Relaxed surfaces of ScZrFe4 (F-43m)

Miller indices refer to the conventional cell with roughly a = 7.1 Å. A slab's termination, or an adsorbate's site, needn't be the most stable one. Unless it was free, the lattice is the bulk crystal's, which may come from another functional.

A (110) slab (16 Fe, 4 Sc and 4 Zr atoms, net moment 28 μB), relaxed in RPBE with the first 12 atoms held:
24
Lattice="5.0074 0 0 0 7.0815 0 0 0 23.7651" pbc="T T F"
Fe 0 2.654 6.391
Fe 2.504 6.211 6.392
Sc 0 7.01 7.422
Zr 2.504 1.79 7.524
Fe 1.257 4.42 7.544
Fe 3.75 4.42 7.544
Fe 0 2.654 8.758
Fe 2.504 6.195 8.754
Fe 1.25 0.887 10.008
Fe 3.758 0.887 10.008
Sc 2.504 3.541 10.008
Zr 0 5.311 10.008
Fe 0 2.663 11.249
Fe 2.504 6.192 11.249
Sc 0 0.018 12.471
Zr 2.504 1.778 12.502
Fe 1.256 4.424 12.535
Fe 3.752 4.424 12.535
Fe 0 2.688 13.799
Fe 2.504 6.156 13.786
Fe 1.254 0.871 14.872
Fe 3.754 0.871 14.872
Zr 0 5.36 14.895
Sc 2.504 3.449 15.034

A (110) slab (16 Fe, 4 Sc and 4 Zr atoms, net moment 28.1 μB), relaxed in RPBE with the first 12 atoms held:
24
Lattice="5.0074 0 0 0 7.0815 0 0 0 23.7651" pbc="T T F"
Sc 2.504 3.447 6.234
Fe 1.254 0.869 6.382
Fe 3.753 0.869 6.382
Zr 0 5.342 6.361
Fe 0 2.689 7.465
Fe 2.504 6.146 7.468
Sc 0 0 8.754
Zr 2.504 1.77 8.754
Fe 1.254 4.427 8.754
Fe 3.753 4.427 8.754
Fe 0 2.654 10.008
Fe 2.504 6.195 10.003
Sc 2.504 3.538 11.232
Zr 0 5.321 11.238
Fe 1.251 0.883 11.257
Fe 3.756 0.883 11.257
Fe 0 2.635 12.511
Fe 2.504 6.196 12.52
Zr 2.504 1.789 13.736
Fe 1.256 4.414 13.711
Fe 3.751 4.414 13.711
Sc 0 7.003 13.842
Fe 0 2.652 14.875
Fe 2.504 6.201 14.875

A (110) slab with S added as an adsorbate (32 Fe, 1 S, 8 Sc and 8 Zr atoms, net moment 56.1 μB), relaxed in RPBE with the first 24 atoms held:
49
Lattice="5.0074 7.0815 0 -5.0074 7.0815 0 0 0 23.7651" pbc="T T F"
Fe 0 2.654 6.391
Fe -2.504 6.211 6.392
Fe 2.504 6.211 6.392
Fe 0 9.736 6.391
Sc 0 7.01 7.422
Sc 0 14.092 7.422
Fe -1.257 4.42 7.544
Fe 1.257 4.42 7.544
Zr -2.504 8.872 7.524
Zr 2.504 8.872 7.524
Fe -1.257 11.502 7.544
Fe 1.257 11.502 7.544
Fe 0 2.654 8.758
Fe -2.504 6.195 8.754
Fe 2.504 6.195 8.754
Fe 0 9.736 8.758
Sc -2.504 3.541 10.008
Sc 2.504 3.541 10.008
Zr 0 5.311 10.008
Fe -3.758 7.968 10.008
Fe -1.25 7.968 10.008
Fe 1.25 7.968 10.008
Fe 3.758 7.968 10.008
Zr 0 12.393 10.008
Fe 0 2.66 11.241
Fe -2.505 6.193 11.255
Fe 2.505 6.193 11.255
Fe 0 9.739 11.256
Sc 0 0.008 12.468
Fe -1.261 4.435 12.527
Fe 1.261 4.435 12.527
Sc 0 7.093 12.48
Zr -2.504 8.857 12.499
Zr 2.504 8.857 12.499
Fe -1.255 11.502 12.547
Fe 1.255 11.502 12.547
Fe 0 2.654 13.69
Fe -2.508 6.176 13.815
Fe 2.508 6.176 13.815
Fe 0 9.756 13.818
Zr 0 5.327 14.927
Fe -1.24 7.936 14.888
Fe 1.24 7.936 14.888
Fe -3.763 7.958 14.905
Fe 3.763 7.958 14.905
Zr 0 12.42 14.889
Sc -2.54 10.524 15.055
Sc 2.54 10.524 15.055
S -0.001 2.854 16.03

A (110) slab with S added as an adsorbate (32 Fe, 1 S, 8 Sc and 8 Zr atoms, net moment 55.9 μB), relaxed in RPBE with the first 24 atoms held:
49
Lattice="5.0074 7.0815 0 -5.0074 7.0815 0 0 0 23.7651" pbc="T T F"
Fe 0 2.654 6.391
Fe -2.504 6.211 6.392
Fe 2.504 6.211 6.392
Fe 0 9.736 6.391
Sc 0 7.01 7.422
Sc 0 14.092 7.422
Fe -1.257 4.42 7.544
Fe 1.257 4.42 7.544
Zr -2.504 8.872 7.524
Zr 2.504 8.872 7.524
Fe -1.257 11.502 7.544
Fe 1.257 11.502 7.544
Fe 0 2.654 8.758
Fe -2.504 6.195 8.754
Fe 2.504 6.195 8.754
Fe 0 9.736 8.758
Sc -2.504 3.541 10.008
Sc 2.504 3.541 10.008
Zr 0 5.311 10.008
Fe -3.758 7.968 10.008
Fe -1.25 7.968 10.008
Fe 1.25 7.968 10.008
Fe 3.758 7.968 10.008
Zr 0 12.393 10.008
Fe -2.504 6.192 11.246
Fe 0.003 2.661 11.255
Fe 2.504 6.192 11.257
Fe -0.003 9.742 11.255
Sc -0.005 0.019 12.475
Fe -1.246 4.415 12.532
Fe 1.26 4.42 12.546
Sc 0.005 7.1 12.475
Zr -2.504 8.866 12.496
Zr 2.504 8.871 12.511
Fe -1.26 11.502 12.546
Fe 1.246 11.496 12.532
Fe -2.504 6.189 13.683
Fe 0.005 2.665 13.827
Fe 2.504 6.15 13.8
Fe -0.005 9.747 13.827
Zr -0.071 5.35 14.919
Fe -3.754 7.95 14.894
Fe -1.253 7.95 14.894
Fe 1.277 7.953 14.872
Fe 3.73 7.953 14.872
Zr 0.071 12.432 14.919
Sc -2.504 10.568 15.02
Sc 2.504 10.516 15.099
S -2.504 5.972 16.025

A (110) slab (32 Fe, 8 Sc and 8 Zr atoms, net moment 56.3 μB), relaxed in RPBE with the first 24 atoms held:
48
Lattice="5.0074 7.0815 0 -5.0074 7.0815 0 0 0 23.7651" pbc="T T F"
Fe 0 2.654 6.391
Fe -2.504 6.211 6.392
Fe 2.504 6.211 6.392
Fe 0 9.736 6.391
Sc 0 7.01 7.422
Sc 0 14.092 7.422
Fe -1.257 4.42 7.544
Fe 1.257 4.42 7.544
Zr -2.504 8.872 7.524
Zr 2.504 8.872 7.524
Fe -1.257 11.502 7.544
Fe 1.257 11.502 7.544
Fe 0 2.654 8.758
Fe -2.504 6.195 8.754
Fe 2.504 6.195 8.754
Fe 0 9.736 8.758
Sc -2.504 3.541 10.008
Sc 2.504 3.541 10.008
Zr 0 5.311 10.008
Fe -3.758 7.968 10.008
Fe -1.25 7.968 10.008
Fe 1.25 7.968 10.008
Fe 3.758 7.968 10.008
Zr 0 12.393 10.008
Fe 0 2.662 11.249
Fe -2.504 6.191 11.251
Fe 2.504 6.191 11.251
Fe 0 9.744 11.25
Sc 0 0.016 12.472
Fe -1.255 4.423 12.535
Fe 1.255 4.423 12.535
Sc 0 7.1 12.47
Zr -2.504 8.858 12.501
Zr 2.504 8.858 12.501
Fe -1.255 11.505 12.536
Fe 1.255 11.505 12.536
Fe 0 2.685 13.804
Fe -2.503 6.158 13.788
Fe 2.503 6.158 13.788
Fe 0 9.767 13.803
Zr 0 5.363 14.895
Fe -3.754 7.95 14.875
Fe -1.252 7.952 14.877
Fe 1.252 7.952 14.877
Fe 3.754 7.95 14.875
Zr 0 12.438 14.896
Sc -2.507 10.532 15.033
Sc 2.507 10.532 15.033
